Relaxed structures: I4/mmm Pt2Si(101) on Pnnm Bi2O2S(021)

4 cells of Pt2Si(101) on 1 of Bi2O2S(021), with [010] along [100]; the film is strained by −0.7% and −1.7% in the plane and +1.6% along its normal. The learned potential PET-MAD placed the film on the substrate, for up to three pairs of terminations. DFT then relaxed up to 6 Å on each side of the interface, with the rest of the substrate held and the rest of the film rigid, and the same atoms of each slab alone.

The interface (28 Bi, 28 O, 32 Pt, 14 S and 16 Si atoms), relaxed in r2SCAN+rVV10:
118
Lattice="3.8705 0 0 0 14.1764 0 0 0 50.4" pbc="T T F"
Bi 0.029 5.684 7.577
O 2.134 4.414 7.986
S 2.166 7.659 8.215
O 1.696 11.389 8.29
Bi 3.377 10.323 8.996
Bi 1.692 13.442 9.188
O 0.183 5.292 9.687
O 3.646 12.47 9.807
S 0.045 1.785 9.89
Bi 2.152 3.995 10.087
Bi 0.267 7.282 10.783
S 2.084 9.873 11.361
O 1.724 13.399 11.381
O 2.166 6.297 11.457
Bi 3.584 12.418 12.151
Bi 1.506 1.493 12.357
O 3.647 0.263 13.042
S 0 3.799 13.048
O 0.223 7.334 13.053
Bi 2.25 6.272 13.736
Bi 0.315 9.451 13.972
O 1.712 1.284 14.666
O 2.159 8.389 14.655
S 1.935 11.925 14.66
Bi 3.556 0.222 15.349
Bi 1.621 3.4 15.584
O 3.647 2.339 16.268
S 0 5.874 16.273
O 0.223 9.41 16.279
Bi 2.25 8.348 16.962
Bi 0.315 11.526 17.197
O 1.712 3.359 17.891
O 2.159 10.465 17.88
S 1.935 14 17.886
Bi 3.556 2.298 18.575
Bi 1.621 5.476 18.81
O 3.647 4.414 19.493
S 0 7.95 19.499
O 0.223 11.485 19.504
Bi 2.25 10.424 20.187
Bi 0.315 13.602 20.423
S 1.935 1.899 21.111
O 1.712 5.435 21.117
O 2.159 12.54 21.106
Bi 3.556 4.373 21.8
Bi 1.621 7.552 22.035
O 3.647 6.49 22.719
S 0 10.025 22.724
O 0.223 13.561 22.73
Bi 2.25 12.499 23.413
Bi 0.315 1.501 23.648
S 1.928 4.049 24.241
O 2.162 0.445 24.324
O 1.683 7.561 24.355
Bi 3.505 6.45 24.977
Bi 1.58 9.606 25.454
O 0.237 1.429 25.926
S 0.137 12.206 26.016
O 3.606 8.558 26.087
Bi 2.169 0.318 26.545
Bi 0.286 3.592 26.801
O 2.18 2.573 27.284
S 1.73 6.302 27.555
O 1.606 9.534 27.759
Bi 3.677 8.139 28.318
Bi 1.502 11.474 28.807
O 0.276 3.45 28.949
S 0.253 0.182 29.204
Bi 2.239 2.405 29.512
O 3.498 10.589 29.49
Pt 2.495 11.01 31.448
Pt 0.598 0.263 31.538
Pt 0.621 7.455 31.643
Pt 2.536 3.788 31.901
Si 2.554 6.223 32.236
Si 0.633 9.787 32.269
Si 2.536 13.251 32.28
Si 0.595 2.549 32.438
Pt 0.61 5.093 33.224
Pt 2.568 8.637 33.165
Pt 0.625 12.065 33.189
Pt 2.526 1.34 33.289
Pt 2.554 6.231 34.811
Pt 0.625 9.732 34.825
Pt 0.607 2.638 34.868
Pt 2.569 13.215 34.852
Si 2.549 1.409 35.709
Si 0.622 4.984 35.664
Si 2.558 8.512 35.658
Si 0.628 12.039 35.68
Pt 0.623 0.2 36.517
Pt 2.558 3.744 36.517
Pt 0.623 7.288 36.517
Pt 2.558 10.832 36.517
Pt 2.558 1.294 38.166
Pt 0.623 4.838 38.166
Pt 2.558 8.383 38.166
Pt 0.623 11.927 38.166
Si 0.623 0.08 38.993
Si 2.558 3.624 38.993
Si 0.623 7.168 38.993
Si 2.558 10.713 38.993
Pt 0.623 2.404 39.839
Pt 2.558 5.948 39.839
Pt 0.623 9.492 39.839
Pt 2.558 13.037 39.839
Pt 0.621 0.057 41.426
Pt 2.556 3.601 41.426
Pt 0.621 7.145 41.426
Pt 2.556 10.689 41.426
Si 0.62 2.452 42.394
Si 2.555 5.996 42.394
Si 0.62 9.54 42.394
Si 2.555 13.084 42.394
Pt 2.554 1.245 42.934
Pt 0.619 4.789 42.934
Pt 2.554 8.333 42.934
Pt 0.619 11.877 42.934

The strained slab of I4/mmm Pt2Si(101) alone (32 Pt and 16 Si atoms), relaxed in r2SCAN+rVV10:
48
Lattice="3.8705 0 0 0 14.1764 0 0 0 25.6" pbc="T T F"
Pt 0.614 0.379 7.194
Pt 2.549 3.923 7.194
Pt 0.614 7.468 7.194
Pt 2.549 11.012 7.194
Si 0.614 2.718 7.768
Si 2.549 6.262 7.768
Si 0.614 9.806 7.768
Si 2.549 13.35 7.768
Pt 2.549 1.557 8.689
Pt 0.614 5.101 8.69
Pt 2.549 8.645 8.689
Pt 0.614 12.189 8.689
Pt 0.614 2.742 10.295
Pt 2.549 6.286 10.295
Pt 0.614 9.83 10.295
Pt 2.549 13.374 10.295
Si 2.549 1.524 11.143
Si 0.614 5.068 11.143
Si 2.549 8.612 11.143
Si 0.614 12.156 11.143
Pt 0.614 0.306 11.978
Pt 2.549 3.85 11.978
Pt 0.614 7.394 11.978
Pt 2.549 10.938 11.978
Pt 2.549 1.4 13.627
Pt 0.614 4.944 13.627
Pt 2.549 8.488 13.627
Pt 0.614 12.032 13.627
Si 0.614 0.186 14.454
Si 2.549 3.73 14.454
Si 0.614 7.274 14.454
Si 2.549 10.818 14.454
Pt 0.613 2.51 15.3
Pt 2.549 6.054 15.3
Pt 0.613 9.598 15.3
Pt 2.549 13.142 15.3
Pt 0.612 0.163 16.887
Pt 2.547 3.707 16.887
Pt 0.612 7.251 16.887
Pt 2.547 10.795 16.887
Si 0.611 2.558 17.855
Si 2.546 6.102 17.855
Si 0.611 9.646 17.855
Si 2.546 13.19 17.855
Pt 2.545 1.351 18.394
Pt 0.609 4.895 18.394
Pt 2.545 8.439 18.394
Pt 0.609 11.983 18.394
